Relaxed structures: I4/mmm Mn3Ga(001) on P6/mmm NbB2(0001)

3 cells of Mn3Ga(001) on 5 of NbB2(0001), with [110] along [1-100]; the film is strained by −0.2% and −4.0% in the plane and +2.3% along its normal. The learned potential PET-MAD placed the film on the substrate, for up to three pairs of terminations. DFT then relaxed up to 6 Å on each side of the interface, with the rest of the substrate held and the rest of the film rigid, and the same atoms of each slab alone.

The interface (40 B, 12 Ga, 36 Mn and 20 Nb atoms), relaxed in r2SCAN+rVV10:
108
Lattice="0 5.3663 0 -7.7456 -2.6832 0 0 0 40.32" pbc="T T F"
B -6.198 -1.793 6.735
B -4.648 -0.898 6.735
B -4.649 0.89 6.735
B -1.551 0.89 6.735
B -6.197 1.786 6.735
B -3.099 1.786 6.735
B -0.001 1.786 6.735
B -3.1 3.573 6.735
B -0.002 3.573 6.735
B -1.55 4.469 6.735
Nb -6.198 -0.004 8.367
Nb -3.099 -0.003 8.367
Nb -4.649 2.68 8.367
Nb -1.55 2.68 8.367
Nb -0.001 5.363 8.367
B -6.197 -1.79 10.039
B -4.648 -0.896 10.039
B -4.648 0.893 10.039
B -1.55 0.893 10.039
B -6.197 1.787 10.039
B -3.098 1.787 10.039
B 0 1.787 10.039
B -3.099 3.576 10.039
B -0.001 3.576 10.039
B -1.549 4.47 10.039
Nb -6.196 0 11.697
Nb -3.098 0 11.697
Nb 0 0 11.697
Nb -4.647 2.683 11.697
Nb -1.549 2.683 11.697
B -6.196 -1.789 13.357
B -4.647 -0.894 13.357
B -4.647 0.894 13.357
B -1.549 0.894 13.357
B -6.196 1.789 13.357
B -3.098 1.789 13.357
B 0 1.789 13.357
B -3.098 3.578 13.357
B 0 3.578 13.357
B -1.549 4.472 13.357
Nb -6.194 -0.001 15
Nb -3.098 0.001 15.004
Nb -0.001 0.003 14.998
Nb -4.648 2.682 14.999
Nb -1.548 2.683 15
B -6.203 -1.79 16.701
B -7.735 -0.895 16.694
B -4.646 -0.9 16.688
B -7.737 0.898 16.695
B -4.649 0.9 16.688
B -1.553 0.9 16.686
B -6.201 1.789 16.701
B -3.094 1.79 16.695
B -3.097 3.578 16.695
B -1.552 4.468 16.687
Nb -3.112 0.002 18.247
Nb -6.163 -0.003 18.286
Nb -0.052 0.004 18.285
Nb -4.655 2.683 18.263
Nb -1.509 2.684 18.254
Mn -7.117 -1.333 20.5
Mn -4.567 -1.321 20.522
Mn -7.114 1.333 20.505
Mn -4.531 1.305 20.514
Mn -1.922 1.33 20.509
Mn -1.955 4.054 20.501
Ga -5.835 -0.003 22.446
Mn -3.24 0.002 22.446
Ga -0.653 0.005 22.429
Mn -5.826 2.679 22.401
Ga -3.242 2.684 22.405
Mn -0.663 2.688 22.41
Mn -7.116 -1.342 24.274
Mn -4.536 -1.347 24.275
Mn -7.117 1.345 24.274
Mn -4.537 1.349 24.274
Mn -1.949 1.348 24.276
Mn -1.95 4.023 24.276
Mn -5.825 0.001 26.12
Ga -3.243 0.001 26.12
Mn -0.661 0.001 26.12
Ga -5.825 2.685 26.12
Mn -3.243 2.685 26.12
Ga -0.661 2.685 26.12
Mn -7.116 -1.34 27.982
Mn -4.534 -1.34 27.982
Mn -7.116 1.343 27.982
Mn -4.534 1.343 27.982
Mn -1.952 1.343 27.982
Mn -1.952 4.026 27.982
Ga -5.825 0.001 29.843
Mn -3.243 0.001 29.843
Ga -0.661 0.001 29.843
Mn -5.825 2.685 29.843
Ga -3.243 2.685 29.843
Mn -0.661 2.685 29.843
Mn -7.116 -1.34 31.705
Mn -4.534 -1.34 31.705
Mn -7.116 1.343 31.705
Mn -4.534 1.343 31.705
Mn -1.952 1.343 31.705
Mn -1.952 4.026 31.705
Mn -5.825 0.001 33.567
Ga -3.243 0.001 33.567
Mn -0.661 0.001 33.567
Ga -5.825 2.685 33.567
Mn -3.243 2.685 33.567
Ga -0.661 2.685 33.567

The strained slab of I4/mmm Mn3Ga(001) alone (12 Ga and 36 Mn atoms), relaxed in r2SCAN+rVV10:
48
Lattice="0 5.3663 0 -7.7456 -2.6832 0 0 0 26.88" pbc="T T F"
Mn -7.116 -1.339 6.884
Mn -4.534 -1.339 6.886
Mn -7.116 1.345 6.886
Mn -4.534 1.345 6.884
Mn -1.952 1.345 6.886
Mn -1.952 4.028 6.884
Mn -3.243 0.003 8.784
Mn -5.825 2.686 8.784
Mn -0.661 2.686 8.784
Ga -5.825 0.003 8.873
Ga -0.661 0.003 8.873
Ga -3.243 2.686 8.873
Mn -7.116 -1.339 10.664
Mn -4.534 -1.339 10.668
Mn -7.116 1.345 10.668
Mn -4.534 1.345 10.664
Mn -1.952 1.345 10.668
Mn -1.952 4.028 10.664
Mn -5.825 0.003 12.509
Ga -3.243 0.003 12.509
Mn -0.661 0.003 12.509
Ga -5.825 2.686 12.509
Mn -3.243 2.686 12.509
Ga -0.661 2.686 12.509
Mn -7.116 -1.339 14.371
Mn -4.534 -1.339 14.371
Mn -7.116 1.345 14.371
Mn -4.534 1.345 14.371
Mn -1.952 1.345 14.371
Mn -1.952 4.028 14.371
Ga -5.825 0.003 16.232
Mn -3.243 0.003 16.232
Ga -0.661 0.003 16.232
Mn -5.825 2.686 16.232
Ga -3.243 2.686 16.232
Mn -0.661 2.686 16.232
Mn -7.116 -1.339 18.094
Mn -4.534 -1.339 18.094
Mn -7.116 1.345 18.094
Mn -4.534 1.345 18.094
Mn -1.952 1.345 18.094
Mn -1.952 4.028 18.094
Mn -5.825 0.003 19.956
Ga -3.243 0.003 19.956
Mn -0.661 0.003 19.956
Ga -5.825 2.686 19.956
Mn -3.243 2.686 19.956
Ga -0.661 2.686 19.956

The interface (40 B, 12 Ga, 36 Mn and 20 Nb atoms), relaxed in r2SCAN+rVV10:
108
Lattice="0 5.3663 0 -7.7456 -2.6832 0 0 0 40.32" pbc="T T F"
Nb -7.743 -2.683 6.966
Nb -6.194 0.001 6.966
Nb -3.096 0.001 6.966
Nb -4.645 2.684 6.966
Nb -1.547 2.684 6.966
B -6.196 -1.788 8.459
B -4.647 -0.895 8.46
B -4.647 0.895 8.459
B -1.549 0.895 8.459
B -6.196 1.788 8.46
B -3.098 1.788 8.46
B 0 1.788 8.46
B -3.098 3.578 8.459
B 0 3.578 8.459
B -1.549 4.471 8.46
Nb -7.744 -2.683 10.186
Nb -6.195 0 10.186
Nb -3.097 0 10.186
Nb -4.646 2.684 10.186
Nb -1.548 2.684 10.186
B -6.196 -1.789 11.824
B -4.647 -0.894 11.824
B -4.647 0.894 11.824
B -1.549 0.894 11.824
B -6.196 1.789 11.824
B -3.098 1.789 11.824
B 0 1.789 11.824
B -3.098 3.578 11.824
B 0 3.578 11.824
B -1.549 4.472 11.824
Nb -6.196 0 13.484
Nb -3.098 0 13.484
Nb 0 0 13.484
Nb -4.647 2.683 13.484
Nb -1.549 2.683 13.484
B -6.198 -1.79 15.15
B -7.744 -0.897 15.147
B -4.648 -0.897 15.147
B -4.649 0.897 15.145
B -1.549 0.896 15.148
B -6.195 1.789 15.149
B -3.098 1.791 15.145
B -3.1 3.58 15.149
B -0.001 3.58 15.146
B -1.547 4.473 15.146
Nb -6.196 0.004 16.765
Nb -3.093 0 16.775
Nb -7.735 2.683 16.793
Nb -4.658 2.683 16.791
Nb -1.554 2.684 16.777
B -6.196 -1.761 18.517
B -4.645 -0.887 18.465
B -4.643 0.885 18.476
B -1.542 0.914 18.451
B -6.196 1.759 18.517
B -3.099 1.778 18.454
B -0.003 1.796 18.466
B -3.106 3.599 18.453
B -0.005 3.569 18.477
B -1.55 4.463 18.453
Mn -7.699 2.669 19.877
Mn -4.683 2.67 19.878
Mn -2.584 0.026 20.114
Mn -2.024 2.707 20.09
Mn -7.377 -0.017 20.413
Mn -4.977 -0.018 20.417
Ga -6.18 -1.444 22.108
Mn -1.021 1.326 22.065
Mn -6.181 1.353 22.11
Ga -3.599 1.378 22.076
Mn -3.596 4.007 22.066
Ga -1.018 4.058 22.073
Mn -7.474 -0.011 23.919
Mn -4.887 -0.012 23.921
Mn -2.314 -0.019 23.929
Mn -2.303 2.664 23.93
Mn -7.481 2.674 23.951
Mn -4.88 2.673 23.954
Mn -6.182 -1.355 25.776
Ga -6.182 1.328 25.776
Mn -3.6 1.328 25.776
Ga -1.018 1.328 25.776
Ga -3.6 4.011 25.776
Mn -1.018 4.011 25.776
Mn -7.472 -0.013 27.637
Mn -4.891 -0.013 27.637
Mn -2.309 -0.013 27.637
Mn -7.472 2.67 27.637
Mn -4.891 2.67 27.637
Mn -2.309 2.67 27.637
Ga -6.182 -1.355 29.499
Mn -6.182 1.328 29.499
Ga -3.6 1.328 29.499
Mn -1.018 1.328 29.499
Mn -3.6 4.011 29.499
Ga -1.018 4.011 29.499
Mn -7.472 -0.013 31.36
Mn -4.891 -0.013 31.36
Mn -2.309 -0.013 31.36
Mn -7.472 2.67 31.36
Mn -4.891 2.67 31.36
Mn -2.309 2.67 31.36
Mn -6.182 -1.355 33.222
Ga -6.182 1.328 33.222
Mn -3.6 1.328 33.222
Ga -1.018 1.328 33.222
Ga -3.6 4.011 33.222
Mn -1.018 4.011 33.222

The interface (40 B, 12 Ga, 36 Mn and 20 Nb atoms), relaxed in r2SCAN+rVV10:
108
Lattice="0 5.3663 0 -7.7456 -2.6832 0 0 0 40.32" pbc="T T F"
B -6.198 -1.793 6.741
B -4.648 -0.898 6.74
B -4.649 0.89 6.741
B -1.551 0.89 6.741
B -6.197 1.786 6.74
B -3.099 1.786 6.74
B -0.001 1.786 6.74
B -3.1 3.573 6.741
B -0.002 3.573 6.741
B -1.55 4.469 6.74
Nb -6.198 -0.004 8.373
Nb -3.099 -0.003 8.373
Nb -4.649 2.68 8.373
Nb -1.55 2.68 8.373
Nb -0.001 5.363 8.373
B -6.197 -1.79 10.044
B -4.648 -0.896 10.044
B -4.648 0.893 10.044
B -1.55 0.893 10.044
B -6.197 1.787 10.044
B -3.098 1.787 10.044
B 0 1.787 10.044
B -3.099 3.576 10.044
B -0.001 3.576 10.044
B -1.549 4.47 10.044
Nb -6.196 0 11.703
Nb -3.098 0 11.703
Nb 0 0 11.703
Nb -4.647 2.683 11.703
Nb -1.549 2.683 11.703
B -6.196 -1.789 13.363
B -4.647 -0.894 13.363
B -4.647 0.894 13.363
B -1.549 0.894 13.363
B -6.196 1.789 13.363
B -3.098 1.789 13.363
B 0 1.789 13.363
B -3.098 3.578 13.363
B 0 3.578 13.363
B -1.549 4.472 13.363
Nb -6.194 -0.001 15.014
Nb -3.099 0 15.015
Nb -0.002 0.001 15.009
Nb -4.649 2.684 15.001
Nb -1.547 2.683 15.004
B -6.202 -1.789 16.701
B -7.738 -0.894 16.695
B -4.644 -0.899 16.695
B -7.739 0.898 16.698
B -4.646 0.896 16.685
B -1.556 0.899 16.696
B -6.202 1.788 16.7
B -3.095 1.789 16.703
B -3.096 3.577 16.704
B -1.554 4.472 16.691
Nb -4.661 2.671 18.233
Nb -1.507 2.689 18.247
Nb -6.161 0.004 18.273
Nb -3.115 0.003 18.28
Nb -0.047 0.002 18.261
Mn -4.524 -1.361 20.544
Ga -7.128 -1.312 20.519
Ga -4.542 1.265 20.513
Mn -7.104 1.354 20.543
Mn -1.977 1.365 20.541
Ga -1.935 4.088 20.516
Mn -5.831 -0.013 22.426
Mn -3.241 -0.004 22.428
Mn -0.656 0.03 22.414
Mn -5.822 2.674 22.398
Mn -3.245 2.682 22.396
Mn -0.671 2.712 22.404
Ga -4.535 -1.351 24.263
Mn -7.118 -1.332 24.265
Mn -4.536 1.331 24.263
Ga -7.118 1.351 24.264
Ga -1.953 1.357 24.263
Mn -1.952 4.041 24.265
Mn -5.826 0.005 26.11
Mn -3.244 0.005 26.11
Mn -0.662 0.005 26.11
Mn -5.826 2.688 26.11
Mn -3.244 2.688 26.11
Mn -0.662 2.688 26.11
Ga -7.117 -1.337 27.972
Mn -4.535 -1.337 27.972
Mn -7.117 1.347 27.972
Ga -4.535 1.347 27.972
Mn -1.953 1.347 27.972
Ga -1.953 4.03 27.972
Mn -5.826 0.005 29.834
Mn -3.244 0.005 29.834
Mn -0.662 0.005 29.834
Mn -5.826 2.688 29.834
Mn -3.244 2.688 29.834
Mn -0.662 2.688 29.834
Mn -7.117 -1.337 31.695
Ga -4.535 -1.337 31.695
Ga -7.117 1.347 31.695
Mn -4.535 1.347 31.695
Ga -1.953 1.347 31.695
Mn -1.953 4.03 31.695
Mn -5.826 0.005 33.557
Mn -3.244 0.005 33.557
Mn -0.662 0.005 33.557
Mn -5.826 2.688 33.557
Mn -3.244 2.688 33.557
Mn -0.662 2.688 33.557

The strained slab of I4/mmm Mn3Ga(001) alone (12 Ga and 36 Mn atoms), relaxed in r2SCAN+rVV10:
48
Lattice="0 5.3663 0 -7.7456 -2.6832 0 0 0 26.88" pbc="T T F"
Mn -4.536 -1.341 6.899
Mn -7.118 1.343 6.899
Mn -1.954 1.343 6.899
Ga -7.117 -1.34 6.993
Ga -4.536 1.343 6.993
Ga -1.954 4.026 6.993
Mn -5.827 0.001 8.79
Mn -3.245 0.001 8.79
Mn -0.663 0.001 8.79
Mn -5.827 2.684 8.79
Mn -3.245 2.684 8.79
Mn -0.663 2.684 8.79
Ga -4.536 -1.341 10.633
Ga -7.118 1.343 10.633
Ga -1.954 1.343 10.633
Mn -7.118 -1.341 10.66
Mn -4.536 1.343 10.66
Mn -1.954 4.026 10.66
Mn -5.827 0.001 12.509
Mn -3.245 0.001 12.509
Mn -0.663 0.001 12.509
Mn -5.827 2.684 12.509
Mn -3.245 2.684 12.509
Mn -0.663 2.684 12.509
Ga -7.118 -1.341 14.371
Mn -4.536 -1.341 14.371
Mn -7.118 1.343 14.371
Ga -4.536 1.343 14.371
Mn -1.954 1.343 14.371
Ga -1.954 4.026 14.371
Mn -5.827 0.001 16.232
Mn -3.245 0.001 16.232
Mn -0.663 0.001 16.232
Mn -5.827 2.684 16.232
Mn -3.245 2.684 16.232
Mn -0.663 2.684 16.232
Mn -7.118 -1.341 18.094
Ga -4.536 -1.341 18.094
Ga -7.118 1.343 18.094
Mn -4.536 1.343 18.094
Ga -1.954 1.343 18.094
Mn -1.954 4.026 18.094
Mn -5.827 0.001 19.956
Mn -3.245 0.001 19.956
Mn -0.663 0.001 19.956
Mn -5.827 2.684 19.956
Mn -3.245 2.684 19.956
Mn -0.663 2.684 19.956
